Relaxed structures from a DFT study of Mo on Sc's site at the superlattice intrinsic stacking fault on (111) in Al3Sc (Pm-3m)

They can include metastable forms and reference structures, such as a clean host or a free molecule. Learned potentials proposed many of the starting structures, and made any amorphous part.

A guest at one site (Al90MoSc29), relaxed in r2SCAN:
120
Lattice="8.6692 -5.0052 0 0 10.0104 0 -2.8897 -1.6684 23.5511" pbc="T T T"
Sc 5.781 -3.333 1.213
Al 1.447 -0.829 1.21
Al 4.336 -0.83 1.208
Al 7.225 -0.829 1.21
Al 0.002 1.673 1.21
Sc 2.891 1.673 1.207
Al 5.782 1.673 1.209
Al 1.447 4.175 1.208
Al 4.337 4.175 1.209
Al 7.226 4.175 1.208
Sc 0.002 6.678 1.213
Al 2.892 6.677 1.21
Al 7.229 -4.167 3.579
Sc 2.892 -1.666 3.57
Al 5.78 -1.661 3.579
Al 1.447 0.839 3.571
Al 4.338 0.838 3.574
Al 7.225 0.84 3.578
Sc 0 3.342 3.57
Al 2.891 3.342 3.574
Sc 5.784 3.343 3.57
Al 1.448 5.841 3.579
Al 4.337 5.842 3.578
Al 0.003 8.348 3.579
Al 4.337 -2.5 5.948
Al 7.225 -2.497 5.947
Al 2.891 -0.001 5.931
Al 1.442 2.51 5.931
Al 4.342 2.51 5.93
Al 7.228 2.51 5.949
Al 0.001 5.011 5.948
Al 5.785 5.01 5.949
Al 1.448 7.511 5.947
Sc 0.007 0.007 5.952
Sc 5.776 0.009 5.953
Sc 2.893 5.003 5.953
Sc 5.784 -3.33 8.339
Al 1.465 -0.835 8.294
Al 4.32 -0.836 8.297
Al 7.219 -0.823 8.294
Al 0.007 1.691 8.294
Sc 2.895 1.675 8.272
Al 5.781 1.693 8.295
Al 1.433 4.164 8.297
Al 4.354 4.165 8.295
Al 7.238 4.182 8.298
Sc 0.005 6.678 8.339
Al 2.894 6.668 8.294
Al 7.35 -4.196 10.658
Sc 2.892 -1.719 10.656
Al 5.744 -1.541 10.659
Al 1.464 0.848 10.697
Al 4.32 0.848 10.697
Al 7.104 0.81 10.659
Al 2.891 3.323 10.697
Sc -0.046 3.369 10.656
Sc 5.829 3.369 10.655
Al 1.534 5.75 10.659
Al 4.251 5.752 10.659
Al 0.038 8.468 10.658
Sc 5.782 -3.332 12.934
Sc 0.003 6.679 12.934
Al 2.893 -3.457 12.979
Al -1.338 -0.769 12.977
Al 1.422 -0.746 12.977
Al 4.362 -0.746 12.976
Al 0.062 1.61 12.977
Al 5.723 1.611 12.978
Al -1.55 4.239 12.979
Al 1.533 4.155 12.976
Al 4.254 4.155 12.978
Mo 2.892 1.673 13.097
Al 4.334 -4.176 15.292
Al 0.008 -1.657 15.295
Sc 2.891 -1.685 15.307
Al 5.774 -1.656 15.295
Al -1.434 0.84 15.295
Al 4.317 0.85 15.29
Al 1.467 0.85 15.289
Al 2.892 3.318 15.29
Sc -0.017 3.351 15.307
Sc 5.8 3.352 15.31
Al -1.452 5.846 15.292
Al 1.45 5.834 15.295
Sc 0.01 0.009 17.648
Sc 5.776 0.009 17.648
Sc 2.893 5.002 17.648
Al 5.787 -4.999 17.666
Al 1.447 -2.503 17.666
Al 4.338 -2.503 17.664
Al 2.893 0.012 17.655
Al -1.447 2.51 17.666
Al 1.454 2.504 17.655
Al 4.331 2.504 17.655
Al -0.001 5.013 17.664
Al -1.438 7.516 17.666
Al 2.893 -3.333 20.028
Sc 5.783 -3.332 20.029
Al -1.441 -0.829 20.029
Al 1.446 -0.827 20.028
Al 4.339 -0.827 20.029
Al 0.004 1.671 20.028
Sc 2.893 1.673 20.022
Al 5.783 1.671 20.028
Al -1.443 4.177 20.028
Al 1.45 4.176 20.029
Al 4.335 4.177 20.028
Sc 0.004 6.679 20.029
Al 4.337 -4.166 22.396
Al 0.003 -1.663 22.394
Sc 2.893 -1.663 22.395
Al 5.783 -1.662 22.394
Al -1.442 0.839 22.394
Al 1.448 0.839 22.394
Al 4.339 0.839 22.393
Sc 0.004 3.341 22.395
Al 2.893 3.343 22.393
Sc 5.783 3.342 22.395
Al -1.442 5.844 22.396
Al 1.449 5.844 22.394

A guest at one site (Al90MoSc29), relaxed in r2SCAN:
120
Lattice="8.6692 -5.0052 0 0 10.0104 0 -2.8897 -1.6684 23.5511" pbc="T T T"
Sc 5.781 -3.333 1.205
Al 1.449 -0.831 1.205
Al 4.336 -0.832 1.205
Al 7.228 -0.83 1.206
Al 0.002 1.675 1.205
Sc 2.891 1.672 1.205
Al 5.78 1.672 1.205
Al 1.445 4.176 1.205
Al 4.335 4.175 1.205
Al 7.225 4.175 1.203
Sc 0.002 6.678 1.205
Al 2.892 6.679 1.206
Al 7.227 -4.168 3.57
Sc 2.891 -1.665 3.57
Al 5.781 -1.664 3.572
Al 1.447 0.839 3.569
Al 4.338 0.837 3.572
Al 7.225 0.838 3.57
Sc 0.001 3.341 3.57
Al 2.891 3.343 3.572
Sc 5.78 3.34 3.566
Al 1.447 5.843 3.572
Al 4.336 5.842 3.57
Al 0.001 8.347 3.57
Al 4.336 -2.498 5.937
Al 7.228 -2.497 5.936
Sc 0.004 0.006 5.947
Al 2.892 0.003 5.937
Sc 5.782 0.003 5.946
Al 1.446 2.508 5.937
Al 4.341 2.509 5.932
Al 7.223 2.509 5.933
Al 0.002 5.009 5.937
Sc 2.89 5.011 5.946
Al 5.781 5.006 5.933
Al 1.448 7.513 5.936
Sc 5.784 -3.332 8.3
Al 1.454 -0.835 8.303
Al 4.328 -0.832 8.304
Al 7.237 -0.831 8.302
Al 0.002 1.682 8.303
Sc 2.894 1.674 8.298
Al 5.783 1.682 8.281
Al 1.441 4.169 8.304
Al 4.345 4.173 8.281
Al 7.22 4.172 8.284
Sc 0.003 6.68 8.3
Al 2.896 6.688 8.302
Al 7.294 -4.211 10.634
Al 5.782 -1.565 10.64
Al 1.364 0.791 10.64
Al 4.407 0.803 10.632
Al 7.156 0.804 10.634
Sc 5.782 3.341 10.638
Al 2.896 3.42 10.632
Al 1.533 5.794 10.64
Al 4.271 5.8 10.634
Al -0.003 8.427 10.634
Sc 2.893 -1.664 10.688
Sc 0.003 3.342 10.688
Al 2.919 -3.441 13.003
Sc 5.782 -3.295 12.959
Al -1.457 -0.838 13.031
Al 1.342 -0.795 13.002
Al 4.418 -0.754 13.001
Al -0.021 1.565 13.002
Sc 2.859 1.654 12.955
Al 5.782 1.69 13.031
Al 1.553 4.208 13.001
Al 4.352 4.167 13.031
Al -1.524 4.253 13.003
Sc 0.034 6.66 12.959
Al 4.371 -4.207 15.319
Al -0.051 -1.673 15.322
Sc 2.891 -1.664 15.307
Al 5.781 -1.667 15.322
Al -1.477 0.797 15.322
Al 1.45 0.841 15.319
Al 4.355 0.89 15.32
Sc 0.001 3.34 15.307
Al 2.945 3.332 15.32
Al 1.444 5.845 15.322
Al -1.46 5.894 15.319
Mo 5.781 3.341 15.458
Al 5.783 -5.011 17.655
Al 1.437 -2.503 17.66
Al 4.348 -2.505 17.658
Sc 0.008 0.008 17.655
Al 2.894 0.018 17.658
Sc 5.783 0.001 17.655
Al -1.452 2.501 17.66
Al 1.46 2.502 17.658
Al 4.349 2.514 17.656
Al 0.002 5.023 17.658
Sc 2.89 5.012 17.655
Al -1.451 7.519 17.655
Al 2.89 -3.332 20.025
Sc 5.783 -3.337 20.027
Al -1.446 -0.832 20.023
Al 1.448 -0.825 20.025
Al 4.34 -0.831 20.026
Al 0.007 1.671 20.025
Sc 2.899 1.677 20.026
Al 5.783 1.68 20.023
Al -1.444 4.174 20.025
Al 1.447 4.179 20.026
Al 4.343 4.173 20.023
Sc -0.002 6.681 20.027
Al 4.34 -4.165 22.393
Al 0.003 -1.664 22.391
Sc 2.893 -1.663 22.387
Al 5.783 -1.665 22.392
Al -1.443 0.84 22.391
Al 1.448 0.839 22.392
Al 4.338 0.84 22.391
Sc 0.004 3.342 22.387
Al 2.893 3.342 22.391
Sc 5.783 3.342 22.386
Al -1.44 5.846 22.393
Al 1.447 5.845 22.392

A guest at one site (Al90MoSc29), relaxed in r2SCAN:
120
Lattice="8.6692 -5.0052 0 0 10.0104 0 -2.8897 -1.6684 23.5511" pbc="T T T"
Sc 5.781 -3.332 1.198
Al 1.446 -0.829 1.2
Al 4.339 -0.828 1.2
Al 7.224 -0.828 1.203
Al 0.002 1.671 1.2
Sc 2.892 1.673 1.186
Al 5.782 1.672 1.201
Al 1.449 4.176 1.2
Al 4.336 4.176 1.201
Al 7.226 4.175 1.201
Sc 0.002 6.678 1.198
Al 2.892 6.675 1.203
Al 7.228 -4.169 3.569
Sc 2.891 -1.664 3.564
Al 5.781 -1.66 3.568
Al 1.444 0.837 3.563
Al 4.339 0.836 3.564
Al 7.224 0.837 3.567
Sc 0.001 3.341 3.564
Al 2.89 3.345 3.564
Sc 5.781 3.341 3.564
Al 1.45 5.842 3.568
Al 4.334 5.843 3.567
Al 0.001 8.349 3.569
Al 4.334 -2.498 5.934
Al 7.226 -2.498 5.931
Sc 0.001 0.004 5.944
Al 2.891 0.003 5.932
Sc 5.78 0.004 5.946
Al 1.445 2.507 5.932
Al 4.338 2.508 5.931
Al 7.224 2.508 5.933
Al 0.001 5.007 5.934
Sc 2.891 5.009 5.946
Al 5.781 5.007 5.933
Al 1.447 7.512 5.931
Sc 5.783 -3.331 8.296
Al 1.457 -0.834 8.292
Al 4.331 -0.834 8.296
Al 7.235 -0.833 8.293
Al 0.004 1.684 8.292
Sc 2.894 1.674 8.296
Al 5.782 1.681 8.294
Al 1.441 4.172 8.296
Al 4.344 4.172 8.294
Al 7.218 4.17 8.294
Sc 0.004 6.679 8.296
Al 2.893 6.687 8.293
Al 7.298 -4.208 10.641
Al 5.781 -1.584 10.641
Al 1.377 0.798 10.642
Al 4.406 0.799 10.642
Al 7.158 0.799 10.642
Al 2.892 3.421 10.642
Al 1.516 5.803 10.641
Al 4.268 5.805 10.642
Al 0.001 8.429 10.641
Sc 2.89 -1.662 10.666
Sc 0.002 3.339 10.666
Sc 5.784 3.342 10.666
Al 2.897 -3.417 12.996
Sc 5.79 -3.336 12.98
Al -1.368 -0.787 13.006
Al 1.373 -0.785 13.007
Al 4.412 -0.791 12.996
Al 0.004 1.587 13.007
Al 5.78 1.59 12.998
Sc 2.885 1.669 12.981
Al -1.513 4.222 12.996
Al 1.518 4.221 12.996
Al 4.264 4.215 12.998
Sc 0.003 6.687 12.98
Al 4.353 -4.158 15.344
Sc 2.901 -1.67 15.333
Al 5.782 -1.681 15.345
Al 4.32 0.847 15.345
Al 2.891 3.323 15.345
Sc 5.77 3.335 15.333
Sc 0.001 3.353 15.333
Al -1.427 5.854 15.344
Al 1.432 5.853 15.345
Al 0.002 -1.658 15.373
Al -1.437 0.836 15.373
Al 1.443 0.837 15.372
Mo 0.003 0.005 17.64
Al 5.824 -5.002 17.681
Al 1.429 -2.46 17.682
Al 4.338 -2.497 17.679
Al 2.852 0.005 17.681
Sc 5.784 0.006 17.668
Al -1.419 2.472 17.682
Al 1.427 2.472 17.681
Al 4.337 2.507 17.68
Al 0.004 5.01 17.679
Sc 2.894 5.011 17.668
Al -1.422 7.549 17.681
Al 2.889 -3.32 20.018
Sc 5.77 -3.323 20.03
Al -1.419 -0.816 19.982
Al 1.427 -0.816 19.981
Al 4.326 -0.831 20.018
Al 0.004 1.648 19.981
Sc 2.908 1.682 20.032
Al 5.789 1.685 20.018
Al -1.434 4.167 20.018
Al 1.44 4.166 20.018
Al 4.351 4.175 20.018
Sc 0.004 6.663 20.03
Al 4.338 -4.164 22.386
Al 0.003 -1.656 22.371
Sc 2.887 -1.659 22.381
Al 5.781 -1.662 22.385
Al -1.436 0.836 22.371
Al 1.445 0.837 22.374
Al 4.339 0.842 22.385
Sc 0.005 3.335 22.381
Al 2.896 3.342 22.385
Sc 5.79 3.346 22.38
Al -1.44 5.843 22.386
Al 1.448 5.842 22.385

A guest at one site (Al90MoSc29), relaxed in r2SCAN:
120
Lattice="8.6692 -5.0052 0 0 10.0104 0 -2.8897 -1.6684 23.5511" pbc="T T T"
Sc 5.782 -3.339 1.195
Al 1.448 -0.827 1.197
Al 4.337 -0.832 1.195
Al 7.225 -0.832 1.197
Al 0.005 1.672 1.197
Sc 2.896 1.675 1.193
Al 5.781 1.679 1.183
Al 1.446 4.177 1.195
Al 4.342 4.172 1.183
Al 7.222 4.173 1.182
Sc -0.004 6.682 1.195
Al 2.889 6.678 1.197
Sc 5.782 3.341 3.544
Al 7.227 -4.168 3.563
Sc 2.891 -1.665 3.557
Al 5.781 -1.665 3.564
Al 1.445 0.837 3.562
Al 4.336 0.839 3.562
Al 7.227 0.84 3.562
Sc 0 3.341 3.557
Al 2.892 3.341 3.562
Al 1.446 5.844 3.564
Al 4.338 5.844 3.562
Al 0.001 8.347 3.563
Al 4.337 -2.498 5.928
Al 7.226 -2.498 5.927
Sc 0.003 0.005 5.941
Al 2.891 0.002 5.927
Sc 5.781 0.004 5.94
Al 1.444 2.507 5.927
Al 4.336 2.507 5.922
Al 7.227 2.506 5.925
Al 0.002 5.01 5.928
Sc 2.891 5.009 5.94
Al 5.781 5.011 5.925
Al 1.447 7.512 5.927
Sc 5.783 -3.332 8.293
Al 1.454 -0.833 8.287
Al 4.33 -0.834 8.288
Al 7.234 -0.834 8.286
Al 0.003 1.681 8.287
Sc 2.893 1.674 8.286
Al 5.783 1.682 8.286
Al 1.44 4.171 8.288
Al 4.345 4.172 8.286
Al 7.221 4.172 8.288
Sc 0.003 6.679 8.293
Al 2.892 6.686 8.286
Al 7.298 -4.207 10.638
Al 5.779 -1.582 10.637
Al 1.383 0.802 10.637
Al 4.402 0.8 10.636
Al 7.155 0.8 10.638
Al 2.891 3.417 10.636
Al 1.516 5.801 10.637
Al 4.268 5.802 10.638
Al 0.003 8.428 10.638
Sc 2.892 -1.666 10.654
Sc 0 3.343 10.654
Sc 5.783 3.342 10.655
Al 2.894 -3.412 12.991
Sc 5.783 -3.332 12.974
Al -1.374 -0.79 12.988
Al 1.379 -0.787 12.991
Al 4.405 -0.789 12.99
Al 0.005 1.593 12.991
Al 5.781 1.593 12.991
Sc 2.893 1.673 12.991
Al -1.511 4.217 12.991
Al 1.517 4.214 12.99
Al 4.267 4.215 12.991
Sc 0.003 6.679 12.974
Al 4.344 -4.16 15.335
Al -0.001 -1.671 15.337
Sc 2.891 -1.656 15.338
Al 5.783 -1.672 15.337
Al -1.45 0.84 15.337
Sc 0.008 3.337 15.338
Sc 5.774 3.337 15.34
Al -1.433 5.847 15.335
Al 1.441 5.849 15.337
Al 1.461 0.846 15.352
Al 4.324 0.846 15.353
Al 2.892 3.326 15.353
Al 5.779 -5.011 17.7
Al 1.456 -2.488 17.701
Al 4.332 -2.488 17.699
Sc -0.011 -0.003 17.674
Al 2.894 0.029 17.729
Sc 5.798 -0.002 17.676
Al -1.429 2.51 17.701
Al 1.469 2.496 17.729
Al 4.318 2.496 17.731
Al 0.009 5 17.699
Sc 2.894 5.027 17.676
Al -1.453 7.515 17.7
Al 2.894 -3.333 20.036
Sc 5.784 -3.331 20.041
Al -1.441 -0.828 20.037
Al 1.467 -0.791 20.037
Al 4.319 -0.792 20.039
Al 0.045 1.671 20.037
Mo 2.892 1.673 20.043
Al 5.742 1.671 20.039
Al 1.471 4.141 20.039
Al 4.316 4.142 20.039
Al -1.442 4.178 20.036
Sc 0.005 6.679 20.041
Al 4.329 -4.175 22.381
Sc 2.894 -1.676 22.386
Al 0.007 -1.65 22.38
Al 5.78 -1.649 22.379
Al -1.428 0.836 22.38
Al 1.466 0.85 22.352
Al 4.321 0.851 22.352
Sc -0.007 3.349 22.386
Al 2.894 3.322 22.352
Sc 5.795 3.349 22.388
Al -1.453 5.842 22.381
Al 1.459 5.835 22.379

A guest at one site (Al90MoSc29), relaxed in r2SCAN:
120
Lattice="8.6692 -5.0052 0 0 10.0104 0 -2.8897 -1.6684 23.5511" pbc="T T T"
Sc 5.77 -3.327 1.199
Al 1.43 -0.819 1.162
Al 4.326 -0.834 1.19
Al 7.235 -0.839 1.192
Al 0.002 1.653 1.162
Sc 2.903 1.679 1.202
Al 5.784 1.684 1.192
Al 1.438 4.168 1.19
Al 4.348 4.172 1.192
Al 7.243 4.185 1.161
Sc 0.001 6.666 1.199
Al 2.888 6.69 1.192
Al 7.231 -4.171 3.547
Al 1.441 0.835 3.545
Al 0.001 8.353 3.547
Sc 2.885 -1.66 3.553
Al 5.778 -1.662 3.558
Al 4.34 0.839 3.559
Al 7.226 0.836 3.557
Sc 0.002 3.333 3.553
Al 2.894 3.344 3.559
Sc 5.786 3.344 3.552
Al 1.447 5.84 3.558
Al 4.334 5.845 3.557
Al 4.333 -2.496 5.924
Al 7.229 -2.497 5.922
Sc 0.003 0.005 5.922
Al 2.893 0.001 5.923
Sc 5.781 0.003 5.933
Al 1.444 2.509 5.923
Al 4.339 2.508 5.922
Al 7.223 2.509 5.922
Al 0.002 5.006 5.924
Sc 2.891 5.01 5.933
Al 5.782 5.006 5.922
Al 1.45 7.514 5.922
Sc 5.783 -3.331 8.284
Al 1.458 -0.835 8.278
Al 4.33 -0.834 8.284
Al 7.236 -0.833 8.282
Al 0.004 1.685 8.278
Sc 2.894 1.674 8.286
Al 5.782 1.682 8.282
Al 1.44 4.171 8.284
Al 4.345 4.172 8.282
Al 7.217 4.17 8.28
Sc 0.004 6.679 8.284
Al 2.894 6.688 8.282
Al 7.296 -4.208 10.629
Al 5.781 -1.581 10.629
Al 1.377 0.798 10.63
Al 4.409 0.798 10.629
Al 7.157 0.799 10.63
Sc 5.783 3.342 10.648
Al 2.892 3.424 10.629
Al 1.518 5.802 10.629
Al 4.267 5.804 10.63
Al 0.001 8.427 10.629
Sc 2.891 -1.663 10.653
Sc 0.002 3.34 10.653
Al 2.894 -3.414 12.986
Sc 5.783 -3.332 12.965
Al -1.376 -0.791 12.988
Al 1.377 -0.789 12.986
Al 4.407 -0.789 12.984
Al 0.002 1.592 12.986
Al 5.783 1.595 12.988
Sc 2.89 1.672 12.961
Al -1.512 4.218 12.986
Al 1.517 4.216 12.984
Al 4.27 4.215 12.988
Sc 0.003 6.679 12.965
Al 4.344 -4.164 15.331
Al 0 -1.671 15.334
Sc 2.891 -1.665 15.334
Al 5.781 -1.67 15.332
Al -1.45 0.84 15.334
Al 1.455 0.843 15.329
Al 4.331 0.842 15.333
Sc 0.001 3.341 15.334
Al 2.892 3.334 15.333
Al -1.437 5.849 15.331
Al 1.441 5.847 15.332
Sc 5.78 3.34 15.35
Al 5.784 -5.007 17.707
Al 1.448 -2.5 17.694
Al 4.34 -2.497 17.693
Sc -0.001 0.003 17.683
Al 2.891 0.008 17.692
Sc 5.783 0.012 17.682
Al -1.444 2.509 17.694
Al 1.45 2.504 17.692
Al 4.344 2.511 17.709
Al 0.005 5.012 17.693
Sc 2.899 5.007 17.682
Al -1.447 7.517 17.707
Al 2.898 -3.346 20.058
Sc 5.784 -3.317 20.053
Al -1.461 -0.84 20.092
Al 1.434 -0.824 20.058
Al 4.348 -0.819 20.06
Al 0.001 1.659 20.058
Sc 2.881 1.666 20.052
Al 5.783 1.695 20.09
Al -1.452 4.188 20.058
Al 1.462 4.18 20.06
Al 4.357 4.165 20.09
Sc 0.017 6.672 20.053
Al 4.359 -4.201 22.401
Al -0.037 -1.663 22.401
Sc 2.894 -1.663 22.398
Al 5.783 -1.662 22.399
Al -1.462 0.805 22.401
Al 1.447 0.839 22.4
Al 4.359 0.875 22.399
Sc 0.004 3.343 22.398
Al 2.934 3.343 22.399
Mo 5.784 3.343 22.408
Al 1.45 5.844 22.399
Al -1.462 5.88 22.401
